Relaxed surfaces of ScWO4 (Cmmm)

Miller indices refer to the conventional cell with roughly a = 6.6 Å, b = 6.8 Å, c = 3.2 Å. A slab's termination, or an adsorbate's site, needn't be the most stable one. Unless it was free, the lattice is the bulk crystal's, which may come from another functional.

A (010) slab with NH3 added as an adsorbate (H3NO48Sc12W12), relaxed in r2SCAN+U with the first 24 atoms held:
76
Lattice="6.3938 0 0 0 13.0924 0 0 0 24.1113" pbc="T T F"
O 0.019 3.276 6.245
O 3.17 3.276 6.245
O 3.211 9.822 6.243
O 6.371 9.823 6.243
O 1.595 1.254 7.248
W 1.594 3.275 7.215
O 4.791 7.799 7.241
W 4.791 9.821 7.211
O 4.791 11.842 7.246
O 1.594 5.296 7.253
O 4.791 1.362 7.386
O 4.791 5.187 7.39
O 1.594 7.91 7.397
O 1.595 11.734 7.399
Sc 3.194 0.003 7.546
Sc 6.389 0.003 7.545
W 4.791 3.275 7.488
Sc 3.194 6.548 7.545
Sc 6.389 6.549 7.545
W 1.594 9.822 7.484
O 0.031 3.272 8.707
O 3.158 3.272 8.707
O 3.239 9.82 8.704
O 6.344 9.82 8.704
O 3.194 6.554 9.557
O 6.386 6.555 9.559
O 3.193 13.089 9.56
O 6.389 13.088 9.56
W 1.594 -0.001 10.8
W 4.791 -0.001 10.798
O 1.593 1.878 10.814
O 4.793 1.881 10.791
Sc -0.001 3.277 10.827
Sc 3.189 3.274 10.813
O 1.598 4.664 10.814
O 4.788 4.661 10.795
W 1.582 6.548 10.805
W 4.801 6.547 10.807
O 1.594 8.44 10.79
O 4.792 8.439 10.825
Sc 3.195 9.814 10.8
Sc 6.389 9.816 10.793
O 1.596 11.205 10.79
O 4.792 11.206 10.824
O 3.191 6.566 12.028
O 6.388 6.551 12.057
O 3.193 13.087 12.051
O 6.39 13.082 12.05
O 3.214 3.247 12.898
O 6.364 3.245 12.905
O 0.034 9.833 12.914
O 3.176 9.833 12.917
Sc 0.01 -0.001 14.05
Sc 3.181 6.556 14.001
Sc 3.177 0.009 14.051
O 1.62 5.194 14.138
W 4.829 9.822 14.131
O 1.584 1.342 14.222
W 1.601 3.277 14.241
W 4.782 3.275 14.234
O 4.755 5.202 14.215
Sc 0.019 6.549 14.173
O 4.798 1.325 14.309
O 1.617 7.81 14.344
O 4.777 7.905 14.256
O 4.784 11.748 14.266
W 1.635 9.824 14.4
O 1.598 11.846 14.359
O 0.009 3.341 15.399
O 3.175 3.268 15.392
O 0.039 9.816 15.367
O 3.173 9.827 15.395
H 0.003 4.989 16.358
N 6.379 6.017 16.42
H 5.55 6.288 16.934
H 0.781 6.326 16.963

A (010) slab with NH3 added as an adsorbate (H3NO48Sc12W12), relaxed in r2SCAN+U with the first 24 atoms held:
76
Lattice="6.3938 0 0 0 13.0924 0 0 0 24.1113" pbc="T T F"
O 0.019 3.276 6.245
O 3.17 3.276 6.245
O 3.211 9.822 6.243
O 6.371 9.823 6.243
O 1.595 1.254 7.248
W 1.594 3.275 7.215
O 4.791 7.799 7.241
W 4.791 9.821 7.211
O 4.791 11.842 7.246
O 1.594 5.296 7.253
O 4.791 1.362 7.386
O 4.791 5.187 7.39
O 1.594 7.91 7.397
O 1.595 11.734 7.399
Sc 3.194 0.003 7.546
Sc 6.389 0.003 7.545
W 4.791 3.275 7.488
Sc 3.194 6.548 7.545
Sc 6.389 6.549 7.545
W 1.594 9.822 7.484
O 0.031 3.272 8.707
O 3.158 3.272 8.707
O 3.239 9.82 8.704
O 6.344 9.82 8.704
O 3.194 0.002 9.561
O 6.387 0 9.56
O 3.194 6.545 9.557
O 6.386 6.545 9.559
W 1.591 0 10.804
W 4.789 0 10.803
O 1.595 1.883 10.803
O 4.798 1.888 10.8
Sc 0.009 3.277 10.79
Sc 3.19 3.273 10.813
O 1.6 4.66 10.813
O 4.794 4.654 10.807
W 1.581 6.547 10.807
W 4.798 6.547 10.81
O 1.596 8.436 10.787
O 4.795 8.435 10.819
Sc 3.198 9.816 10.813
Sc 6.391 9.817 10.791
O 1.597 11.207 10.789
O 4.796 11.209 10.825
O 3.19 0.003 12.048
O 3.191 6.557 12.028
O 6.389 0.003 12.053
O 6.385 6.547 12.059
O 0.042 3.244 12.905
O 3.202 3.234 12.912
O 0.04 9.829 12.907
O 3.188 9.831 12.915
Sc 3.163 6.554 14.009
Sc 0.015 0.002 14.067
Sc 3.155 0.002 14.055
W 4.907 3.271 14.136
W 4.882 9.82 14.141
O 4.741 5.173 14.231
O 1.616 5.252 14.231
Sc 0.032 6.549 14.176
O 1.575 1.282 14.32
O 4.772 1.351 14.311
O 1.605 7.827 14.315
O 4.762 7.908 14.262
O 4.772 11.746 14.277
O 1.582 11.821 14.319
W 1.73 3.273 14.385
W 1.692 9.823 14.394
O 0.064 3.321 15.361
O 0.053 9.812 15.356
O 3.175 9.826 15.429
O 3.169 3.279 15.455
H 6.301 5.14 16.512
N 6.311 6.161 16.474
H 0.725 6.488 16.99
H 5.492 6.504 16.96
